Relaxed point defects in MgTlI3 (Pnma)

Each is one defect in a periodic cell, named by the atoms that it adds and removes. Nearby atoms may have rearranged, and its site needn't be the most stable one. Unless it was free, the lattice is the bulk crystal's, which may come from another functional.

I in place of one Mg atom (I37Mg11Tl12, charge -3), relaxed in r2SCAN:
60
Lattice="10.2927 0 0 0 12.9925 0 0 0 16.3525" pbc="T T T"
I 3.332 7.584 0.034
I 6.951 1.075 0.054
Mg 1.624 5.425 0.878
Mg 1.639 9.749 0.866
I 2.971 1.069 1.196
I 10.062 3.409 1.626
I 10.072 11.756 1.62
I 10.071 7.59 1.683
Tl 5.008 3.013 2.646
Tl 5.024 12.153 2.661
Tl 5.595 7.569 2.795
I 2.794 5.41 3.508
I 2.824 9.755 3.498
I 2.573 1.078 4.709
I 7.962 1.082 4.746
I 7.845 5.457 4.667
I 7.842 9.694 4.671
Tl 0.302 3.329 5.175
Tl 0.216 7.572 5.229
Tl 0.302 11.809 5.151
I 4.891 7.582 6.491
I 4.97 3.295 6.586
I 4.972 11.863 6.592
Mg 6.836 1.084 7.335
Mg 6.815 5.414 7.288
Mg 6.821 9.748 7.294
I 1.758 5.395 8.031
I 1.755 9.767 8.02
I 8.538 3.273 8.309
I 8.538 7.578 8.254
I 8.545 11.892 8.306
I 1.679 1.092 8.373
Mg 3.409 7.582 9.017
Mg 3.477 3.216 9.119
Mg 3.462 11.948 9.114
I 5.357 9.705 9.85
I 5.405 1.082 9.908
I 5.362 5.458 9.85
Tl 9.889 5.279 11.042
Tl 9.866 9.87 11.031
Tl 9.833 1.099 11.288
I 2.199 7.588 11.544
I 2.387 3.339 11.708
I 2.362 11.835 11.689
I 7.763 7.567 12.602
I 7.421 3.285 12.889
I 7.449 11.883 12.864
Tl 4.866 5.692 13.373
Tl 4.921 9.455 13.38
Tl 3.93 1.094 14.315
I 0.23 1.089 14.579
I 0.262 5.452 14.562
I 0.252 9.707 14.551
Mg 8.743 7.583 15.31
Mg 8.684 3.247 15.45
Mg 8.694 11.914 15.441
I 3.615 11.167 15.737
I 3.627 4.003 15.79
I 7.028 5.563 16.337
I 7.021 9.61 16.329

I in place of one Mg atom (I37Mg11Tl12, charge +2, atomic moments summing to 0.7 μB), relaxed in r2SCAN:
60
Lattice="10.2927 0 0 0 12.9925 0 0 0 16.3525" pbc="T T T"
I 6.883 1.048 0.122
I 3.371 3.293 0.061
I 6.718 5.391 0.07
I 6.937 9.733 0.238
Mg 1.752 9.578 0.78
I 1.72 1.052 1.014
Mg 1.478 5.535 1.018
I 9.988 7.677 1.724
I 10.088 11.832 1.72
I 9.722 3.587 1.813
Tl 5.392 7.531 2.901
Tl 6.071 3.338 3.032
Tl 5.834 11.806 2.978
I 2.88 9.792 3.373
I 2.758 5.375 3.525
I 2.929 1.074 3.612
I 8.053 1.06 4.732
I 8.034 9.738 4.696
I 8.044 5.525 4.787
Tl 0.622 7.614 5.322
Tl 0.359 3.359 5.429
Tl 0.386 11.826 5.515
I 4.914 11.947 6.45
I 4.926 3.259 6.456
I 4.916 7.608 6.473
Mg 6.805 1.107 7.298
Mg 6.828 5.468 7.336
Mg 6.837 9.732 7.273
I 1.745 1.098 8.025
I 1.739 5.442 8.083
I 1.749 9.755 8.09
I 8.522 3.268 8.29
I 8.538 7.614 8.321
I 8.519 11.916 8.278
Mg 3.46 11.926 9.049
Mg 3.436 3.27 9.061
Mg 3.485 7.592 9.051
I 5.36 9.776 9.826
I 5.332 1.106 9.85
I 5.353 5.404 9.851
Tl 9.865 1.094 10.878
Tl 9.876 9.735 11.021
Tl 9.838 5.436 11.071
I 2.22 3.249 11.634
I 2.276 11.932 11.634
I 2.336 7.565 11.667
I 7.519 3.201 12.864
I 7.314 7.603 12.917
I 7.442 11.917 12.852
Tl 4.732 5.388 13.332
Tl 4.571 9.727 13.254
Tl 4.81 1.066 13.353
I 0.222 1.102 14.738
I 0.128 5.437 14.71
I 0.145 9.737 14.656
Mg 8.503 11.859 15.423
Mg 8.498 3.311 15.51
Mg 8.548 7.578 15.459
I 3.576 11.515 15.945
I 3.353 7.421 16.204

I in place of one Mg atom (I37Mg11Tl12, charge -2, atomic moments summing to 0.7 μB), relaxed in r2SCAN:
60
Lattice="10.2927 0 0 0 12.9925 0 0 0 16.3525" pbc="T T T"
I 6.961 1.079 0.042
Mg 1.73 5.328 0.823
Mg 1.731 9.843 0.828
I 10.099 3.36 1.637
I 10.154 7.588 1.624
I 10.104 11.812 1.638
I 3.389 1.082 2.263
Tl 5.736 3.332 2.512
Tl 5.427 7.595 2.648
Tl 5.735 11.826 2.565
I 2.916 5.339 3.407
I 2.914 9.828 3.419
I 7.874 1.086 4.641
I 7.628 5.563 4.609
I 7.673 9.587 4.631
I 1.969 1.102 5.021
Tl 0.093 3.671 5.109
Tl 0.126 7.546 5.142
Tl 0.102 11.513 5.118
I 4.853 3.244 6.531
I 4.767 7.581 6.505
I 4.853 11.913 6.524
Mg 6.771 1.082 7.247
Mg 6.679 5.41 7.282
Mg 6.687 9.744 7.286
I 1.717 5.369 8.084
I 1.712 9.781 8.081
I 8.485 3.276 8.189
I 8.475 7.569 8.196
I 8.482 11.882 8.195
I 1.672 1.078 8.516
Mg 3.369 7.578 9.036
Mg 3.476 3.233 9.144
Mg 3.472 11.916 9.142
I 5.424 1.08 9.891
I 5.341 5.451 9.865
I 5.343 9.704 9.861
Tl 9.853 5.334 11.023
Tl 9.845 9.828 11.029
Tl 9.768 1.088 11.404
I 2.174 7.58 11.576
I 2.405 3.326 11.755
I 2.409 11.834 11.753
I 7.684 7.582 12.653
I 7.434 3.274 12.885
I 7.44 11.889 12.877
Tl 4.739 5.549 13.494
Tl 4.753 9.618 13.505
Tl 4.553 1.084 13.6
I 0.275 1.088 14.615
I 0.283 5.437 14.565
I 0.285 9.727 14.563
Mg 8.745 7.584 15.311
Mg 8.759 3.226 15.436
Mg 8.765 11.936 15.434
I 3.566 3.55 15.88
I 3.569 11.611 15.878
I 3.37 7.588 16.192
I 7.011 5.521 16.312
I 7.015 9.649 16.315

I in place of one Tl atom (I37Mg12Tl11, charge +2), loosely relaxed in r2SCAN:
60
Lattice="10.2927 0 0 0 12.9925 0 0 0 16.3525" pbc="T T T"
I 6.75 5.432 0.174
I 6.755 9.709 0.172
I 6.731 1.065 0.323
Mg 1.58 1.075 0.836
Mg 1.529 5.359 0.906
Mg 1.524 9.783 0.895
I 9.962 7.569 1.629
I 10.004 3.238 1.76
I 10.001 11.908 1.757
Tl 5.413 3.271 2.827
Tl 5.432 11.856 2.83
Tl 5.576 7.568 2.974
I 2.814 1.072 3.421
I 2.776 5.437 3.472
I 2.775 9.706 3.462
I 8.144 1.086 4.574
I 8.124 5.443 4.708
I 8.112 9.714 4.691
Tl 0.552 3.258 5.275
Tl 0.532 7.578 5.27
Tl 0.55 11.892 5.257
I 5.047 3.306 6.366
I 5.05 11.866 6.362
I 5.001 7.582 6.52
Mg 6.987 1.092 7.038
Mg 6.915 5.435 7.224
Mg 6.917 9.728 7.217
I 1.985 1.086 8.211
I 8.738 3.268 8.202
I 8.732 11.903 8.185
I 1.919 5.343 8.287
I 8.727 7.582 8.283
I 1.925 9.83 8.279
Mg 3.8 3.263 8.955
Mg 3.809 11.907 8.953
Mg 3.631 7.583 9.145
I 5.731 1.09 9.557
I 5.59 5.409 9.868
I 5.592 9.757 9.862
Tl 9.819 1.081 10.585
Tl 9.744 5.557 10.922
Tl 9.74 9.619 10.887
I 2.262 7.597 11.679
I 2.784 3.11 11.865
I 2.808 12.046 11.869
I 4.733 1.078 12.877
I 7.339 7.576 12.861
I 6.885 3.125 13.119
I 6.908 12.019 13.082
Tl 4.476 5.606 13.758
Tl 4.5 9.553 13.778
I 10.222 1.076 14.648
I 10.231 5.271 14.574
I 10.245 9.863 14.575
Mg 8.497 7.565 15.46
Mg 8.436 3.181 15.736
Mg 8.446 11.949 15.717
I 3.234 3.275 16.205
I 3.232 11.872 16.198
I 3.179 7.569 16.263

I in place of one Tl atom (I37Mg12Tl11, charge -2), relaxed in r2SCAN:
60
Lattice="10.2927 0 0 0 12.9925 0 0 0 16.3525" pbc="T T T"
I 6.986 5.381 0.065
I 3.461 7.577 0.06
I 6.985 9.775 0.067
I 7.081 1.083 0.234
I 3.439 3.321 0.203
I 3.44 11.833 0.206
Mg 1.752 1.081 0.998
Mg 1.724 5.465 1.025
Mg 1.726 9.692 1.025
I 10.101 3.27 1.789
I 10.056 7.579 1.765
I 10.102 11.89 1.791
Tl 5.66 3.255 2.845
Tl 5.54 7.577 2.849
Tl 5.664 11.898 2.845
I 2.874 1.082 3.6
I 2.831 5.454 3.644
I 2.832 9.697 3.643
I 7.962 1.081 4.711
I 7.961 5.423 4.704
I 7.961 9.727 4.703
Tl 0.412 3.257 5.284
Tl 0.455 7.574 5.288
Tl 0.415 11.892 5.284
I 4.912 3.279 6.412
I 4.912 11.877 6.412
I 4.911 7.576 6.492
Mg 6.757 1.081 7.281
Mg 6.776 5.41 7.289
Mg 6.776 9.741 7.287
I 1.718 1.078 7.85
I 1.721 5.452 7.89
I 1.719 9.7 7.889
I 8.496 3.263 8.24
I 8.483 7.577 8.236
I 8.496 11.891 8.237
Mg 3.386 3.251 8.943
Mg 3.387 11.9 8.945
Mg 3.381 7.576 9.059
I 5.277 1.08 9.739
I 5.293 5.383 9.837
I 5.295 9.767 9.836
Tl 9.715 1.079 10.892
Tl 9.704 5.544 11.033
Tl 9.706 9.618 11.022
I 1.947 3.295 11.329
I 1.955 11.854 11.334
I 2.213 7.577 11.56
I 7.839 3.265 12.826
I 7.845 11.89 12.826
I 7.507 7.583 12.905
Tl 4.593 4.255 13.405
Tl 4.619 10.882 13.411
I 4.47 1.074 13.515
I 0.414 1.082 14.801
I 0.374 5.427 14.774
I 0.373 9.729 14.776
Mg 8.679 7.579 15.433
Mg 8.75 3.222 15.49
Mg 8.754 11.935 15.493

I in place of one Tl atom (I37Mg12Tl11, charge +1, atomic moments summing to 0.7 μB), loosely relaxed in r2SCAN:
60
Lattice="10.2927 0 0 0 12.9925 0 0 0 16.3525" pbc="T T T"
I 6.879 9.682 0.141
I 6.828 5.391 0.232
I 6.848 0.958 0.304
Mg 1.646 1.034 0.848
Mg 1.611 5.344 0.886
Mg 1.636 9.719 0.903
I 10.056 3.209 1.747
I 10.059 7.534 1.677
I 10.076 11.859 1.705
Tl 5.495 3.227 2.841
Tl 5.58 7.543 2.941
Tl 5.511 11.838 2.853
I 2.853 1.056 3.432
I 2.826 5.413 3.467
I 2.828 9.7 3.488
I 8.09 1.098 4.63
I 8.079 5.448 4.713
I 8.081 9.747 4.658
Tl 0.504 7.593 5.228
Tl 0.456 3.265 5.279
Tl 0.482 11.897 5.29
I 5.016 3.339 6.399
I 5.012 11.908 6.392
I 4.997 7.648 6.505
Mg 6.934 1.118 7.137
Mg 6.904 9.796 7.21
Mg 6.889 5.466 7.265
I 1.856 5.525 8.026
I 1.884 1.098 8.09
I 8.645 7.636 8.246
I 8.645 11.933 8.221
I 8.663 3.306 8.264
I 1.87 9.913 8.29
Mg 3.595 3.333 8.945
Mg 3.726 11.986 8.978
Mg 3.564 7.674 9.088
I 5.561 1.166 9.611
I 5.436 5.45 9.848
I 5.536 9.798 9.882
Tl 9.939 1.084 10.764
Tl 10.073 5.565 10.835
Tl 9.19 9.556 11.178
I 2.217 3.348 11.495
I 2.295 7.715 11.657
I 2.723 12.111 11.929
I 7.449 11.859 12.913
I 7.288 7.386 12.956
I 4.653 1.072 13.079
I 6.827 3.026 13.22
Tl 4.242 5.421 13.547
Tl 4.754 9.677 13.71
I 0.035 5.277 14.625
I 0.11 9.694 14.633
I 0.072 1.085 14.663
Mg 8.564 7.495 15.515
Mg 8.583 11.878 15.569
Mg 8.455 3.144 15.703
I 3.318 3.238 16.239
I 3.315 7.536 16.241
I 3.319 11.82 16.254

I in place of one Tl atom (I37Mg12Tl11, charge -1, atomic moments summing to 0.7 μB), relaxed in r2SCAN:
60
Lattice="10.2927 0 0 0 12.9925 0 0 0 16.3525" pbc="T T T"
I 3.42 7.581 0.062
I 3.379 3.323 0.178
I 3.377 11.827 0.188
Mg 1.664 1.079 0.983
Mg 1.66 5.47 1.005
Mg 1.657 9.689 1.016
I 9.991 3.235 1.704
I 9.999 7.58 1.721
I 9.984 11.93 1.709
Tl 5.516 3.283 2.918
Tl 5.46 7.579 2.91
Tl 5.508 11.869 2.926
I 2.79 1.084 3.591
I 2.754 5.438 3.637
I 2.748 9.715 3.648
I 7.92 1.084 4.686
I 7.933 5.422 4.699
I 7.937 9.729 4.699
Tl 0.35 3.243 5.31
Tl 0.349 11.911 5.32
Tl 0.377 7.575 5.356
I 4.906 3.27 6.448
I 4.902 7.58 6.517
I 4.905 11.889 6.451
Mg 6.781 1.083 7.284
Mg 6.79 5.411 7.299
Mg 6.791 9.747 7.299
I 1.741 1.08 7.938
I 1.738 5.43 7.994
I 1.739 9.73 8.004
I 8.516 3.26 8.238
I 8.515 11.899 8.24
I 8.5 7.582 8.256
Mg 3.431 3.242 9.003
Mg 3.437 11.917 9.013
Mg 3.419 7.577 9.102
I 5.341 1.085 9.779
I 5.337 5.38 9.849
I 5.338 9.774 9.851
Tl 9.828 1.078 10.883
Tl 9.869 5.541 11.028
Tl 9.882 9.622 11.038
I 2.125 3.254 11.482
I 2.165 11.917 11.51
I 2.363 7.576 11.668
I 7.83 3.289 12.704
I 7.837 11.855 12.71
I 7.533 7.586 12.81
Tl 4.722 4.6 13.451
Tl 4.78 10.46 13.468
I 4.637 1.04 13.632
I 0.393 1.082 14.733
I 0.368 5.446 14.716
I 0.366 9.715 14.726
Mg 8.753 3.275 15.364
Mg 8.653 7.58 15.371
Mg 8.757 11.89 15.37
I 6.893 1.086 16.215
I 6.955 5.385 16.329
I 6.96 9.78 16.346

Mg in place of one I atom (I35Mg13Tl12, charge +1), relaxed in r2SCAN:
60
Lattice="10.2927 0 0 0 12.9925 0 0 0 16.3525" pbc="T T T"
I 6.923 1.094 0.082
I 6.921 9.754 0.107
I 6.933 5.424 0.159
Mg 1.641 1.118 0.659
Mg 1.701 5.43 0.897
Mg 1.702 9.768 0.874
I 10.152 3.187 1.719
I 10.129 7.611 1.747
I 10.124 11.986 1.719
Tl 6.253 11.888 2.772
Tl 5.182 2.858 2.95
Tl 5.581 7.47 2.873
I 2.848 5.361 3.492
I 2.883 9.968 3.491
Mg 3.195 0.026 3.642
I 7.996 1.14 4.731
I 7.943 5.399 4.685
I 8.036 9.722 4.735
Tl 0.382 7.502 5.346
Tl 0.316 3.341 5.366
Tl 0.227 11.934 5.488
I 4.878 7.606 6.447
I 4.871 11.967 6.404
I 4.857 3.251 6.46
Mg 6.755 1.126 7.303
Mg 6.768 5.439 7.282
Mg 6.774 9.711 7.304
I 1.684 1.095 8.033
I 1.68 9.77 8.033
I 1.69 5.429 8.064
I 8.497 3.263 8.268
I 8.505 7.589 8.277
I 8.464 11.921 8.252
Mg 3.419 3.266 9.066
Mg 3.418 7.593 9.054
Mg 3.394 11.925 9.057
I 5.297 9.772 9.846
I 5.302 1.083 9.861
I 5.317 5.43 9.863
Tl 9.873 1.105 11
Tl 9.883 5.431 11.076
Tl 9.879 9.747 11.068
I 2.264 3.261 11.64
I 2.279 7.6 11.645
I 2.259 11.926 11.642
I 7.43 11.905 12.841
I 7.427 3.275 12.892
I 7.469 7.597 12.899
Tl 4.749 1.089 13.422
Tl 4.74 9.753 13.448
Tl 4.805 5.444 13.497
I 0.188 1.092 14.563
I 0.255 5.42 14.674
I 0.234 9.766 14.666
Mg 8.618 11.915 15.41
Mg 8.627 3.287 15.473
Mg 8.653 7.561 15.489
I 3.44 3.231 16.264
I 3.431 7.612 16.298
I 3.416 11.965 16.269

Mg in place of one I atom (I35Mg13Tl12, charge +3), relaxed in r2SCAN:
60
Lattice="10.2927 0 0 0 12.9925 0 0 0 16.3525" pbc="T T T"
I 6.872 1.151 0.036
I 6.88 5.489 0.028
I 6.881 9.803 0.116
Mg 1.51 5.498 0.441
Mg 1.578 1.162 0.674
Mg 1.68 9.794 0.882
I 10.075 3.373 1.653
I 10.118 7.543 1.679
I 10.089 12.027 1.669
Tl 5.563 11.936 2.606
Tl 6.326 3.303 2.688
Tl 5.79 7.75 2.745
I 2.993 1.41 3.289
I 2.896 9.779 3.436
I 8.023 1.091 4.743
I 7.986 9.792 4.706
I 8.017 5.571 4.769
Tl 0.277 11.8 5.22
Tl 0.438 7.761 5.334
Tl 0.087 3.383 5.363
Mg 3.374 1.16 5.906
I 4.924 3.358 6.389
I 4.897 11.962 6.382
I 4.983 7.643 6.463
Mg 6.941 1.121 7.361
Mg 6.951 5.668 7.402
Mg 6.958 9.655 7.364
I 1.654 1.143 7.981
I 1.787 5.466 7.992
I 1.77 9.823 8.028
I 8.504 3.341 8.272
I 8.698 7.67 8.336
I 8.526 11.929 8.27
Mg 3.462 7.657 9.035
Mg 3.493 3.458 9.159
Mg 3.456 11.842 9.176
I 5.278 1.14 9.745
I 5.399 5.509 9.832
I 5.394 9.808 9.818
Tl 9.933 5.47 10.976
Tl 9.522 1.126 11.181
Tl 9.841 9.794 11.173
I 2.239 3.281 11.61
I 2.292 7.642 11.599
I 2.226 12.005 11.64
I 7.332 3.318 12.783
I 7.354 7.672 12.836
I 7.379 11.954 12.88
Tl 4.628 1.146 13.418
Tl 4.653 5.5 13.435
Tl 4.621 9.795 13.432
I 0.091 5.485 14.444
I 0.143 1.171 14.571
I 0.198 9.795 14.684
Mg 8.524 3.322 15.33
Mg 8.56 7.66 15.375
Mg 8.604 11.965 15.431
I 3.352 12.006 16.222
I 3.334 3.378 16.255
I 3.382 7.584 16.29

Mg in place of one I atom (I35Mg13Tl12, charge -1), relaxed in r2SCAN:
60
Lattice="10.2927 0 0 0 12.9925 0 0 0 16.3525" pbc="T T T"
I 6.997 1.113 0.06
I 7.03 5.446 0.08
I 6.998 9.766 0.086
Mg 2.033 1.145 0.915
Mg 1.744 5.444 0.921
Mg 1.762 9.777 0.858
I 10.213 3.221 1.677
I 10.157 7.637 1.703
I 10.22 11.953 1.685
Tl 5.519 12.129 2.636
Tl 5.014 2.811 2.831
Tl 5.674 7.258 2.938
I 2.984 9.905 3.403
I 2.813 5.326 3.496
Mg 2.39 0.549 3.926
I 7.496 9.741 4.511
I 7.888 1.047 4.668
I 7.993 5.395 4.717
Tl 0.372 11.583 5.227
Tl 0.141 8.092 5.282
Tl 0.391 2.801 5.351
I 4.827 3.242 6.498
I 4.802 7.558 6.518
I 4.745 12.017 6.488
Mg 6.768 1.104 7.249
Mg 6.799 5.432 7.241
Mg 6.683 9.77 7.212
I 1.7 5.425 8.127
I 8.463 7.658 8.228
I 1.736 9.771 8.182
I 8.434 11.9 8.203
I 1.674 1.13 8.253
I 8.463 3.25 8.295
Mg 3.426 3.295 9.109
Mg 3.419 7.567 9.101
Mg 3.427 11.955 9.119
I 5.337 9.778 9.84
I 5.351 1.112 9.879
I 5.373 5.434 9.858
Tl 9.963 5.418 11.03
Tl 9.888 9.783 11.01
Tl 9.939 1.132 11.115
I 2.365 3.306 11.748
I 2.313 7.603 11.707
I 2.333 11.925 11.727
I 7.584 7.603 12.825
I 7.524 3.288 12.895
I 7.514 11.926 12.864
Tl 4.808 1.107 13.42
Tl 4.851 5.49 13.5
Tl 4.838 9.736 13.509
I 0.287 9.765 14.649
I 0.324 1.107 14.679
I 0.316 5.455 14.686
Mg 8.741 3.273 15.487
Mg 8.698 7.608 15.456
Mg 8.714 11.937 15.456
I 3.509 3.359 16.095
I 3.5 11.878 16.052
I 3.468 7.605 16.271

Mg in place of one I atom (I35Mg13Tl12, charge -3), relaxed in r2SCAN:
60
Lattice="10.2927 0 0 0 12.9925 0 0 0 16.3525" pbc="T T T"
I 6.908 5.42 0.217
I 6.912 9.714 0.213
I 6.957 1.068 0.289
Mg 1.622 1.071 0.845
Mg 1.621 5.395 0.932
Mg 1.618 9.738 0.937
I 10.05 3.241 1.742
I 10.054 11.896 1.749
I 10.041 7.569 1.754
Tl 5.546 3.246 2.92
Tl 5.48 7.584 2.886
Tl 5.526 11.894 2.923
I 2.827 1.075 3.388
I 2.804 5.405 3.492
I 2.797 9.741 3.503
I 7.897 1.089 4.605
I 7.686 5.466 4.57
I 7.684 9.697 4.572
Tl 0.308 7.591 5.501
Tl 0.389 3.199 5.563
Tl 0.531 12.119 5.6
I 4.67 3.149 6.376
I 4.659 11.998 6.398
I 4.664 7.576 6.458
Mg 2.332 1.239 7.087
Mg 6.651 1.078 7.163
Mg 6.632 5.523 7.192
Mg 6.625 9.654 7.186
I 8.297 3.312 7.98
I 8.321 11.857 7.953
I 1.599 5.508 8.112
I 1.622 9.686 8.134
I 8.347 7.587 8.194
Mg 3.305 7.576 9.174
Mg 3.279 12.103 9.318
Tl 1.018 1.083 9.54
Mg 3.347 3.007 9.458
I 5.26 5.353 9.773
I 5.274 9.791 9.765
I 5.6 1.062 9.88
Tl 10.155 3.887 10.764
Tl 10.125 11.281 10.767
I 2.405 7.57 11.79
I 2.825 3.247 12.231
I 2.831 11.887 12.152
I 7.503 7.567 12.918
I 7.36 3.263 13.034
I 7.373 11.864 13.04
Tl 4.798 5.582 13.584
Tl 4.79 9.585 13.571
Tl 4.893 1.054 13.79
I 0.197 1.069 14.678
I 0.216 5.4 14.713
I 0.219 9.732 14.715
Mg 8.629 3.257 15.528
Mg 8.62 7.567 15.475
Mg 8.639 11.878 15.539
I 3.378 3.262 16.312
I 3.34 7.569 16.299
I 3.375 11.871 16.304

Mg in place of one I atom (I35Mg13Tl12, charge +2, atomic moments summing to 0.3 μB), relaxed in r2SCAN:
60
Lattice="10.2927 0 0 0 12.9925 0 0 0 16.3525" pbc="T T T"
I 6.908 1.16 0.044
I 6.919 5.493 0.02
I 6.923 9.786 0.12
Mg 1.542 5.505 0.424
Mg 1.705 1.167 0.699
Mg 1.719 9.8 0.864
I 10.177 3.383 1.676
I 10.152 7.562 1.682
I 10.177 12.037 1.692
Tl 5.645 11.925 2.64
Tl 6.35 3.298 2.72
Tl 5.817 7.685 2.842
I 3.321 1.478 3.072
I 2.992 9.785 3.394
I 7.772 9.82 4.638
I 7.983 1.056 4.698
I 8.046 5.54 4.771
Tl 0.537 11.787 5.24
Tl 0.345 8.047 5.314
Tl 0.1 3.17 5.396
Mg 2.776 1.041 5.754
I 4.709 3.182 6.403
I 4.725 12.052 6.423
I 4.897 7.613 6.469
Mg 6.765 1.108 7.273
Mg 6.906 5.652 7.347
Mg 6.862 9.701 7.315
I 1.735 5.462 8.033
I 1.745 9.856 8.138
I 8.413 3.311 8.203
I 8.452 11.948 8.197
I 1.654 1.179 8.346
I 8.623 7.701 8.291
Mg 3.422 7.636 9.048
Mg 3.464 3.396 9.171
Mg 3.464 11.918 9.235
I 5.333 1.136 9.827
I 5.383 5.488 9.794
I 5.375 9.799 9.806
Tl 9.936 5.472 10.921
Tl 9.834 9.82 11.131
Tl 9.564 1.128 11.205
I 2.28 7.641 11.623
I 2.315 3.348 11.711
I 2.284 11.971 11.756
I 7.384 3.328 12.794
I 7.424 7.682 12.794
I 7.421 11.946 12.893
Tl 4.636 1.156 13.417
Tl 4.697 5.527 13.412
Tl 4.666 9.78 13.437
I 0.11 5.5 14.436
I 0.181 1.169 14.603
I 0.216 9.795 14.679
Mg 8.564 3.326 15.353
Mg 8.58 7.661 15.367
Mg 8.635 11.959 15.46
I 3.371 3.421 16.111
I 3.399 11.969 16.156
I 3.404 7.582 16.271

Mg in place of one I atom (I35Mg13Tl12, charge -2, atomic moments summing to 0.3 μB), relaxed in r2SCAN:
60
Lattice="10.2927 0 0 0 12.9925 0 0 0 16.3525" pbc="T T T"
I 6.906 5.416 0.22
I 6.897 9.719 0.221
I 6.927 1.072 0.27
Mg 1.594 1.071 0.865
Mg 1.61 5.395 0.933
Mg 1.607 9.748 0.93
I 10.026 7.576 1.737
I 10.036 3.234 1.75
I 10.04 11.903 1.757
Tl 5.538 3.26 2.889
Tl 5.49 7.568 2.9
Tl 5.524 11.885 2.882
I 2.816 1.077 3.439
I 2.759 5.411 3.516
I 2.789 9.734 3.506
I 7.884 1.074 4.613
I 7.805 5.437 4.617
I 7.75 9.706 4.591
Tl 0.278 7.637 5.34
Tl 0.395 3.143 5.528
Tl 0.549 12.048 5.645
I 4.714 3.2 6.342
I 4.661 11.96 6.384
I 4.734 7.57 6.468
Mg 2.51 1.192 7.059
Mg 6.626 1.076 7.157
Mg 6.72 5.517 7.221
Mg 6.708 9.614 7.207
I 8.347 3.233 8.037
I 8.327 11.885 7.994
I 1.625 5.542 8.162
I 8.434 7.575 8.21
I 1.649 9.67 8.207
Mg 3.409 7.576 9.217
Mg 3.166 3.303 9.335
Mg 3.273 11.874 9.262
Tl 1.037 1.095 9.503
I 5.338 1.072 9.758
I 5.328 5.358 9.772
I 5.35 9.77 9.783
Tl 10.099 3.988 10.896
Tl 10.06 11.264 10.858
I 2.44 7.566 11.804
I 2.803 11.876 12.067
I 2.803 3.293 12.154
I 7.48 7.571 12.912
I 7.338 3.241 13.021
I 7.33 11.891 13.033
Tl 4.79 5.576 13.623
Tl 4.78 9.588 13.6
Tl 4.834 1.066 13.772
I 0.188 1.07 14.677
I 0.204 5.398 14.712
I 0.206 9.744 14.708
Mg 8.616 3.249 15.521
Mg 8.601 7.573 15.46
Mg 8.621 11.885 15.532
I 3.36 3.256 16.331
I 3.338 7.571 16.324
I 3.359 11.889 16.317

Mg in place of one Tl atom (I36Mg13Tl11, charge +1), relaxed in r2SCAN:
60
Lattice="10.2927 0 0 0 12.9925 0 0 0 16.3525" pbc="T T T"
I 6.87 5.421 0.249
I 6.868 9.722 0.254
I 7.051 1.08 0.598
Mg 1.699 1.082 0.784
Mg 1.588 5.534 0.848
Mg 1.584 9.606 0.852
I 10.2 3.274 1.64
I 10.205 11.877 1.64
I 10.007 7.572 1.67
Tl 5.669 7.573 2.905
Tl 5.575 3.312 3.018
Tl 5.582 11.844 3.023
I 2.885 5.416 3.338
I 2.897 9.732 3.332
I 2.899 1.08 3.355
I 8.061 1.083 4.712
I 8.058 5.403 4.677
I 8.057 9.75 4.672
Tl 0.471 3.247 5.29
Tl 0.463 7.578 5.267
Tl 0.47 11.912 5.286
I 4.972 7.58 6.438
I 4.952 3.262 6.455
I 4.954 11.901 6.456
Mg 6.853 5.411 7.25
Mg 6.853 9.747 7.246
Mg 6.836 1.084 7.289
I 1.777 1.082 7.989
I 1.798 5.416 7.988
I 1.799 9.742 7.991
I 8.572 3.264 8.25
I 8.573 7.582 8.225
I 8.576 11.894 8.235
Mg 3.508 3.235 9.033
Mg 3.526 7.58 8.984
Mg 3.511 11.923 9.037
I 5.384 1.083 9.819
I 5.385 5.411 9.836
I 5.388 9.746 9.836
Tl 9.96 5.418 10.839
Tl 9.962 9.749 10.84
Tl 10.05 1.08 10.861
I 2.203 7.578 11.518
I 2.24 3.243 11.56
I 2.25 11.918 11.567
I 7.32 7.569 12.924
I 6.85 3.034 13.285
I 6.862 12.11 13.283
Tl 4.48 5.472 13.362
Tl 4.482 9.679 13.366
I 10.287 1.077 14.641
I 0.125 5.385 14.609
I 0.127 9.759 14.609
Mg 5.355 1.075 14.778
Mg 8.477 7.574 15.46
Mg 8.573 3.324 15.561
Mg 8.574 11.821 15.564
I 3.488 3.067 15.925
I 3.489 12.094 15.924
I 3.336 7.572 16.148

Tl in place of one I atom (I35Mg12Tl13, charge +2), relaxed in r2SCAN:
60
Lattice="10.2927 0 0 0 12.9925 0 0 0 16.3525" pbc="T T T"
I 6.932 1.102 0.003
I 6.903 9.782 0.036
I 6.907 5.415 0.126
I 3.391 12.07 0.325
Mg 1.519 1.211 0.438
Mg 1.741 5.43 0.875
Mg 1.613 9.699 0.936
I 10.159 3.173 1.695
I 10.066 7.551 1.685
I 10.04 12.01 1.753
Tl 5.928 3.383 2.835
Tl 5.53 7.61 2.806
Tl 6.636 11.906 2.762
I 2.959 5.327 3.419
I 2.719 9.693 3.591
Tl 2.929 12.851 3.789
I 7.952 5.441 4.686
I 8.113 1.19 4.804
I 8.124 9.651 4.79
Tl 0.519 7.455 5.402
Tl 0.345 3.459 5.507
Tl 0.113 11.823 5.707
I 4.881 3.237 6.433
I 4.957 11.927 6.387
I 4.884 7.583 6.466
Mg 6.775 1.163 7.322
Mg 6.76 5.445 7.288
Mg 6.806 9.64 7.325
I 1.731 1.099 7.975
I 1.699 9.743 8.042
I 1.722 5.428 8.113
I 8.493 3.308 8.3
I 8.517 7.55 8.328
I 8.435 11.907 8.325
Mg 3.402 11.914 9.035
Mg 3.454 3.273 9.061
Mg 3.45 7.585 9.083
I 5.306 1.078 9.818
I 5.331 5.426 9.837
I 5.311 9.774 9.82
Tl 9.864 1.113 10.926
Tl 9.851 5.431 11.095
Tl 9.857 9.716 11.065
I 2.282 3.243 11.627
I 2.235 11.926 11.594
I 2.283 7.604 11.659
I 7.394 3.289 12.829
I 7.434 11.911 12.75
I 7.449 7.596 12.896
Tl 4.757 1.102 13.373
Tl 4.679 5.436 13.417
Tl 4.734 9.745 13.368
I 0.15 1.075 14.444
I 0.235 5.41 14.685
I 0.267 9.814 14.709
Mg 8.579 11.907 15.306
Mg 8.591 3.299 15.387
Mg 8.649 7.592 15.456
I 3.424 3.219 16.244
I 3.393 7.65 16.27
